Relaxed structures: P4/nmm LaOBr(001) on P-3m1 BaMg2Sb2(0001)

8 cells of LaOBr(001) on 7 of BaMg2Sb2(0001), with [010] along [1-100]; the film is strained by +0.9% and −0.2% in the plane and −0.2% along its normal. The learned potential PET-MAD placed the film on the substrate, for up to three pairs of terminations. DFT then relaxed up to 6 Å on each side of the interface, with the rest of the substrate held and the rest of the film rigid, and the same atoms of each slab alone.

The interface (21 Ba, 48 Br, 48 La, 42 Mg, 48 O and 42 Sb atoms), relaxed in r2SCAN+rVV10:
249
Lattice="0 8.2721 0 -16.7156 -4.136 0 0 0 60.48" pbc="T T F"
Mg -14.332 -2.755 7.731
Mg -11.944 1.381 7.731
Mg -7.168 1.381 7.731
Mg -2.392 1.381 7.731
Mg -9.556 5.517 7.731
Mg -4.78 5.517 7.731
Mg -0.004 5.517 7.731
Sb -11.942 -1.378 8.264
Sb -7.166 -1.378 8.264
Sb -14.33 2.758 8.264
Sb -9.554 2.758 8.264
Sb -4.778 2.758 8.264
Sb -0.002 2.758 8.264
Sb -2.39 6.894 8.264
Ba -14.326 0.003 10.569
Ba -9.55 0.003 10.569
Ba -4.775 0.003 10.569
Ba 0.001 0.003 10.569
Ba -11.938 4.139 10.569
Ba -7.162 4.139 10.569
Ba -2.387 4.139 10.569
Sb -14.328 -2.757 12.751
Sb -11.94 1.379 12.751
Sb -7.164 1.379 12.751
Sb -2.388 1.379 12.751
Sb -9.552 5.515 12.751
Sb -4.776 5.515 12.751
Sb 0 5.515 12.751
Mg -11.94 -1.379 13.629
Mg -7.164 -1.379 13.629
Mg -14.328 2.757 13.629
Mg -9.552 2.757 13.629
Mg -4.776 2.757 13.629
Mg 0 2.757 13.629
Mg -2.388 6.893 13.629
Mg -14.328 -2.757 15.647
Mg -11.94 1.379 15.647
Mg -7.164 1.379 15.647
Mg -2.388 1.379 15.647
Mg -9.552 5.515 15.647
Mg -4.776 5.515 15.647
Mg 0 5.515 15.647
Sb -11.94 -1.379 16.524
Sb -7.164 -1.379 16.524
Sb -14.328 2.757 16.524
Sb -9.552 2.757 16.524
Sb -4.776 2.757 16.524
Sb 0 2.757 16.524
Sb -2.388 6.893 16.524
Ba -14.328 0 18.712
Ba -9.552 0 18.712
Ba -4.776 0 18.712
Ba 0 0 18.712
Ba -11.94 4.136 18.712
Ba -7.164 4.136 18.712
Ba -2.388 4.136 18.712
Sb -14.328 -2.757 20.9
Sb -11.94 1.379 20.9
Sb -7.164 1.379 20.9
Sb -2.388 1.379 20.9
Sb -9.552 5.515 20.9
Sb -4.776 5.515 20.9
Sb 0 5.515 20.9
Mg -11.94 -1.379 21.778
Mg -7.164 -1.379 21.778
Mg -14.328 2.757 21.778
Mg -9.552 2.757 21.778
Mg -4.776 2.757 21.778
Mg 0 2.757 21.778
Mg -2.388 6.893 21.778
Mg -14.328 -2.757 23.796
Mg -11.94 1.379 23.796
Mg -7.164 1.379 23.796
Mg -2.388 1.379 23.796
Mg -9.552 5.515 23.796
Mg -4.776 5.515 23.796
Mg 0 5.515 23.796
Sb -11.94 -1.379 24.673
Sb -7.164 -1.379 24.673
Sb -14.328 2.757 24.673
Sb -9.552 2.757 24.673
Sb -4.776 2.757 24.673
Sb 0 2.757 24.673
Sb -2.388 6.893 24.673
Ba -14.327 0.008 26.852
Ba -9.552 0.009 26.852
Ba -4.784 0 26.857
Ba -11.941 4.117 26.861
Ba -7.15 4.122 26.863
Ba -2.376 4.133 26.858
Ba -0.016 8.262 26.861
Sb -14.37 -2.761 29.086
Sb -2.451 1.371 29.121
Sb -9.528 5.511 29.08
Sb -4.712 5.508 29.111
Sb -16.668 1.369 29.15
Sb -11.933 1.364 29.182
Sb -7.2 1.367 29.163
Mg -11.951 -1.393 29.65
Mg -7.111 -1.383 29.696
Mg -0.063 2.759 29.721
Mg -14.303 2.769 29.761
Mg -9.566 2.769 29.763
Mg -4.827 2.767 29.759
Mg -2.328 6.902 29.755
Br -5.678 -0.962 32.528
Br -13.971 3.158 32.523
Br -9.745 3.16 32.528
Br -5.515 3.152 32.509
Br -1.3 3.164 32.511
Br -1.488 7.288 32.503
Br -13.892 -0.938 32.564
Br -9.786 -0.933 32.574
La -16.025 1.089 34.038
La -11.849 1.088 34.043
La -7.676 1.088 34.041
La -3.491 1.095 34.04
La -3.499 5.236 34.044
La -16.021 -3.026 34.065
La -11.849 5.255 34.082
La -7.68 5.25 34.072
O -13.941 -3.042 35.246
O -13.943 1.107 35.248
O -5.579 1.1 35.235
O -1.404 1.094 35.23
O -16.038 3.167 35.224
O -11.852 3.17 35.23
O -7.665 3.168 35.227
O -3.484 3.165 35.225
O -9.761 5.231 35.249
O -5.58 5.23 35.234
O -1.406 5.234 35.23
O -3.5 7.301 35.231
O -16.026 -0.969 35.254
O -11.85 -0.967 35.273
O -7.674 -0.968 35.263
O -9.76 1.109 35.252
La -13.942 -0.96 36.438
La -9.76 -0.959 36.442
La -5.579 -0.966 36.428
La -13.94 3.161 36.43
La -9.761 3.161 36.433
La -5.582 3.162 36.422
La -1.407 3.168 36.423
La -1.403 7.298 36.42
Br -16.029 -3.038 37.917
Br -16.029 1.098 37.917
Br -11.851 1.098 37.917
Br -7.672 1.098 37.917
Br -3.493 1.098 37.917
Br -11.851 5.234 37.917
Br -7.672 5.234 37.917
Br -3.493 5.234 37.917
Br -13.94 -0.97 39.938
Br -9.761 -0.97 39.938
Br -5.582 -0.97 39.938
Br -13.94 3.166 39.938
Br -9.761 3.166 39.938
Br -5.582 3.166 39.938
Br -1.403 3.166 39.938
Br -1.403 7.302 39.938
La -16.029 -3.038 41.43
La -16.029 1.098 41.43
La -11.851 1.098 41.43
La -7.672 1.098 41.43
La -3.493 1.098 41.43
La -11.851 5.234 41.43
La -7.672 5.234 41.43
La -3.493 5.234 41.43
O -13.94 -3.038 42.619
O -16.029 -0.97 42.62
O -11.851 -0.97 42.62
O -7.672 -0.97 42.62
O -13.94 1.098 42.619
O -9.761 1.098 42.619
O -5.582 1.098 42.619
O -1.403 1.098 42.619
O -16.029 3.166 42.62
O -11.851 3.166 42.62
O -7.672 3.166 42.62
O -3.493 3.166 42.62
O -9.761 5.234 42.619
O -5.582 5.234 42.619
O -1.403 5.234 42.619
O -3.493 7.302 42.62
La -13.94 -0.97 43.81
La -9.761 -0.97 43.81
La -5.582 -0.97 43.81
La -13.94 3.166 43.81
La -9.761 3.166 43.81
La -5.582 3.166 43.81
La -1.403 3.166 43.81
La -1.403 7.302 43.81
Br -16.029 -3.038 45.302
Br -16.029 1.098 45.302
Br -11.851 1.098 45.302
Br -7.672 1.098 45.302
Br -3.493 1.098 45.302
Br -11.851 5.234 45.302
Br -7.672 5.234 45.302
Br -3.493 5.234 45.302
Br -13.94 -0.97 47.323
Br -9.761 -0.97 47.323
Br -5.582 -0.97 47.323
Br -13.94 3.166 47.323
Br -9.761 3.166 47.323
Br -5.582 3.166 47.323
Br -1.403 3.166 47.323
Br -1.403 7.302 47.323
La -16.028 -3.036 48.809
La -16.028 1.101 48.809
La -11.849 1.101 48.809
La -7.67 1.101 48.809
La -3.492 1.101 48.809
La -11.849 5.237 48.809
La -7.67 5.237 48.809
La -3.492 5.237 48.809
O -13.933 -3.036 50.002
O -16.025 -0.969 50.006
O -11.846 -0.969 50.006
O -7.667 -0.969 50.006
O -13.933 1.1 50.002
O -9.754 1.1 50.002
O -5.575 1.1 50.002
O -1.396 1.1 50.002
O -16.025 3.167 50.006
O -11.846 3.167 50.006
O -7.667 3.167 50.006
O -3.488 3.167 50.006
O -9.754 5.236 50.002
O -5.575 5.236 50.002
O -1.396 5.236 50.002
O -3.488 7.303 50.006
La -13.936 -0.97 51.193
La -9.758 -0.97 51.193
La -5.579 -0.97 51.193
La -13.936 3.166 51.193
La -9.758 3.166 51.193
La -5.579 3.166 51.193
La -1.4 3.166 51.193
La -1.4 7.302 51.193
Br -16.031 -3.035 52.777
Br -16.031 1.102 52.777
Br -11.852 1.102 52.777
Br -7.673 1.102 52.777
Br -3.494 1.102 52.777
Br -11.852 5.238 52.777
Br -7.673 5.238 52.777
Br -3.494 5.238 52.777

The strained slab of P4/nmm LaOBr(001) alone (48 Br, 48 La and 48 O atoms), relaxed in r2SCAN+rVV10:
144
Lattice="0 8.2721 0 -16.7156 -4.136 0 0 0 33.6" pbc="T T F"
Br -13.942 -0.983 6.652
Br -9.763 -0.983 6.652
Br -5.585 -0.983 6.652
Br -13.943 3.153 6.652
Br -9.764 3.153 6.653
Br -5.585 3.153 6.653
Br -1.406 3.153 6.652
Br -1.406 7.289 6.652
La -16.032 -3.052 8.234
La -16.033 1.085 8.234
La -11.854 1.084 8.234
La -7.675 1.084 8.234
La -3.496 1.084 8.234
La -11.853 5.221 8.235
La -7.674 5.22 8.234
La -3.496 5.221 8.235
O -13.942 -3.052 9.418
O -16.031 -0.983 9.421
O -11.853 -0.983 9.421
O -7.673 -0.983 9.421
O -13.942 1.085 9.418
O -9.763 1.084 9.419
O -5.584 1.085 9.419
O -1.405 1.085 9.419
O -16.032 3.153 9.421
O -11.853 3.153 9.421
O -7.674 3.153 9.421
O -3.495 3.153 9.421
O -9.763 5.22 9.418
O -5.584 5.22 9.418
O -1.405 5.22 9.418
O -3.495 7.289 9.421
La -13.943 -0.983 10.607
La -9.764 -0.983 10.607
La -5.585 -0.983 10.607
La -13.943 3.153 10.607
La -9.764 3.153 10.607
La -5.585 3.153 10.607
La -1.406 3.153 10.607
La -1.406 7.289 10.607
Br -16.032 -3.052 12.099
Br -16.032 1.084 12.099
Br -11.853 1.084 12.099
Br -7.674 1.084 12.099
Br -3.495 1.084 12.099
Br -11.853 5.22 12.099
Br -7.674 5.22 12.099
Br -3.495 5.22 12.099
Br -13.943 -0.984 14.12
Br -9.764 -0.984 14.12
Br -5.585 -0.984 14.12
Br -13.943 3.152 14.12
Br -9.764 3.152 14.12
Br -5.585 3.152 14.12
Br -1.406 3.152 14.12
Br -1.406 7.288 14.12
La -16.032 -3.052 15.612
La -16.032 1.084 15.612
La -11.853 1.084 15.612
La -7.674 1.084 15.612
La -3.495 1.084 15.612
La -11.853 5.22 15.612
La -7.674 5.22 15.612
La -3.495 5.22 15.612
O -13.943 -3.052 16.801
O -16.032 -0.984 16.802
O -11.853 -0.984 16.802
O -7.674 -0.984 16.802
O -13.943 1.084 16.801
O -9.764 1.084 16.801
O -5.585 1.084 16.801
O -1.406 1.084 16.801
O -16.032 3.152 16.802
O -11.853 3.152 16.802
O -7.674 3.152 16.802
O -3.495 3.152 16.802
O -9.764 5.22 16.801
O -5.585 5.22 16.801
O -1.406 5.22 16.801
O -3.495 7.288 16.802
La -13.943 -0.984 17.992
La -9.764 -0.984 17.992
La -5.585 -0.984 17.992
La -13.943 3.152 17.992
La -9.764 3.152 17.992
La -5.585 3.152 17.992
La -1.406 3.152 17.992
La -1.406 7.288 17.992
Br -16.032 -3.052 19.484
Br -16.032 1.084 19.484
Br -11.853 1.084 19.484
Br -7.674 1.084 19.484
Br -3.495 1.084 19.484
Br -11.853 5.22 19.484
Br -7.674 5.22 19.484
Br -3.495 5.22 19.484
Br -13.943 -0.984 21.505
Br -9.764 -0.984 21.505
Br -5.585 -0.984 21.505
Br -13.943 3.152 21.505
Br -9.764 3.152 21.505
Br -5.585 3.152 21.505
Br -1.406 3.152 21.505
Br -1.406 7.288 21.505
La -16.031 -3.049 22.991
La -16.031 1.087 22.991
La -11.852 1.087 22.991
La -7.673 1.087 22.991
La -3.494 1.087 22.991
La -11.852 5.223 22.991
La -7.673 5.223 22.991
La -3.494 5.223 22.991
O -13.935 -3.05 24.184
O -16.027 -0.983 24.188
O -11.848 -0.983 24.188
O -7.669 -0.983 24.188
O -13.935 1.086 24.184
O -9.757 1.086 24.184
O -5.578 1.086 24.184
O -1.399 1.086 24.184
O -16.027 3.153 24.188
O -11.848 3.153 24.188
O -7.669 3.153 24.188
O -3.49 3.153 24.188
O -9.757 5.222 24.184
O -5.578 5.222 24.184
O -1.399 5.222 24.184
O -3.49 7.289 24.188
La -13.939 -0.984 25.375
La -9.76 -0.984 25.375
La -5.581 -0.984 25.375
La -13.939 3.152 25.375
La -9.76 3.152 25.375
La -5.581 3.152 25.375
La -1.402 3.152 25.375
La -1.402 7.288 25.375
Br -16.033 -3.048 26.958
Br -16.033 1.088 26.958
Br -11.854 1.088 26.958
Br -7.676 1.088 26.958
Br -3.497 1.088 26.958
Br -11.854 5.224 26.958
Br -7.676 5.224 26.958
Br -3.497 5.224 26.958
